Relaxed surfaces of GeO2 (I41/amd)

Miller indices refer to the conventional cell with roughly a = 3.7 Å, c = 9.1 Å. A slab's termination, or an adsorbate's site, needn't be the most stable one. Unless it was free, the lattice is the bulk crystal's, which may come from another functional.

A (101) slab (10 Ge and 20 O atoms), relaxed in PBEsol:
30
Lattice="3.7243 0 0 -1.8622 4.9122 0 0 0 29.9692" pbc="T T F"
O 1.862 2.012 6.948
O 0 4.058 7.623
Ge 1.862 3.558 7.819
O 0 0.422 8.351
Ge 1.862 0.873 8.407
O 1.862 2.55 9.329
O 1.862 0.41 10.355
Ge 1.862 2.106 11.159
O 0 2.48 11.285
O 1.862 3.862 11.831
Ge 0 4.23 11.941
O 1.862 1.03 12.69
O 0 3.864 13.834
Ge 1.862 0.669 14.573
O 0 1.045 14.705
O 1.862 2.412 15.264
Ge 0 2.788 15.396
O 0 4.504 16.135
O 0 2.427 17.279
Ge 0 4.138 18.028
O 1.862 4.506 18.138
O 1.862 0.976 18.685
Ge 0 1.35 18.81
O 0 3.047 19.614
O 0 0.906 20.64
Ge 0 2.584 21.562
O 1.862 3.034 21.618
Ge 1.862 4.81 22.15
O 0 4.31 22.346
O 0 1.445 23.021

A (100) slab (12 Ge and 24 O atoms), relaxed in PBEsol:
36
Lattice="3.7243 0 0 0 9.091 0 0 0 23.2108" pbc="T T F"
O 1.862 0.427 6.758
O 0 1.845 6.758
O 1.862 4.024 6.893
O 0 7.34 6.893
Ge 1.862 2.278 7.099
Ge 0 9.086 7.099
Ge 1.862 4.524 8.704
Ge 0 6.839 8.704
O 0 4.946 8.757
O 1.862 6.418 8.757
O 1.862 2.557 8.875
O 0 8.807 8.875
O 1.862 4.124 10.622
O 0 7.24 10.622
Ge 0 0.013 10.752
O 1.862 0.391 10.753
O 0 1.882 10.753
Ge 1.862 2.26 10.752
Ge 1.862 4.558 12.458
O 0 4.936 12.458
O 1.862 6.427 12.458
Ge 0 6.806 12.458
O 1.862 2.695 12.588
O 0 8.669 12.588
O 1.862 4.261 14.336
O 0 7.103 14.336
O 1.862 0.4 14.454
O 0 1.872 14.454
Ge 1.862 2.294 14.507
Ge 0 9.07 14.507
Ge 1.862 4.54 16.112
Ge 0 6.824 16.112
O 1.862 2.794 16.318
O 0 8.569 16.318
O 0 4.973 16.453
O 1.862 6.391 16.453

A (213) slab (14 Ge and 28 O atoms), relaxed in PBEsol:
42
Lattice="5.2533 0 0 1.3202 8.2225 0 0 0 24.8298" pbc="T T F"
O 2.538 7.304 6.981
O 3.838 0.119 7.297
Ge 4.02 7.101 7.987
Ge 1.395 7.951 8.236
O 1.166 3.962 8.434
O 3.763 5.19 8.587
O 5.627 6.599 8.894
O 2.999 7.847 9.291
Ge 2.627 3.91 9.44
Ge 5.358 4.917 9.604
O 5.039 0.937 9.77
O 2.391 2.133 10.139
O 4.269 3.531 10.235
O 1.677 4.828 10.681
Ge 1.334 0.664 10.801
Ge 3.975 1.852 11.089
O 4.928 5.907 11.319
O 2.971 0.37 11.657
O 2.297 7.261 11.73
O 0.318 1.681 12.028
Ge 1.272 5.752 12.279
Ge 3.941 6.906 12.551
O 3.574 2.754 12.802
O 2.915 5.398 13.1
O 0.921 4.066 13.173
O 5.538 6.752 13.511
Ge 5.17 2.584 13.741
Ge 2.558 3.772 14.029
O 3.535 7.83 14.149
O 4.876 0.905 14.595
O 1.501 2.303 14.691
O 4.107 3.499 15.06
Ge 5.107 7.741 15.226
Ge 1.265 0.525 15.39
O 2.213 4.812 15.539
O 4.839 6.059 15.936
O 1.45 7.469 16.243
O 2.725 0.474 16.396
Ge 3.817 4.708 16.594
Ge 1.192 5.557 16.843
O 5.308 4.317 17.533
O 2.675 5.355 17.849

A (112) slab (10 Ge and 20 O atoms), relaxed in PBEsol:
30
Lattice="5.2533 0 0 0 5.267 0 0 0 24.8956" pbc="T T F"
O 3.856 0.113 6.943
O 1.23 1.203 6.943
Ge 0.088 0.222 7.962
Ge 2.715 1.095 7.962
O 4.328 1.327 8.976
O 1.701 5.256 8.976
O 2.404 2.655 9.127
O 5.03 3.928 9.127
Ge 3.971 2.695 10.164
Ge 1.344 3.888 10.164
O 0.335 2.632 11.107
O 2.961 3.952 11.107
O 3.621 1.349 11.521
O 0.994 5.235 11.521
Ge 2.613 0.033 12.448
Ge 5.24 1.283 12.448
O 1.605 1.349 13.375
O 4.231 5.235 13.375
O 4.891 2.632 13.788
O 2.265 3.952 13.788
Ge 1.255 2.695 14.732
Ge 3.881 3.888 14.732
O 2.822 2.655 15.768
O 0.195 3.928 15.768
O 0.898 1.327 15.92
O 3.525 5.256 15.92
Ge 5.138 0.222 16.934
Ge 2.511 1.095 16.934
O 1.37 0.113 17.953
O 3.996 1.203 17.953
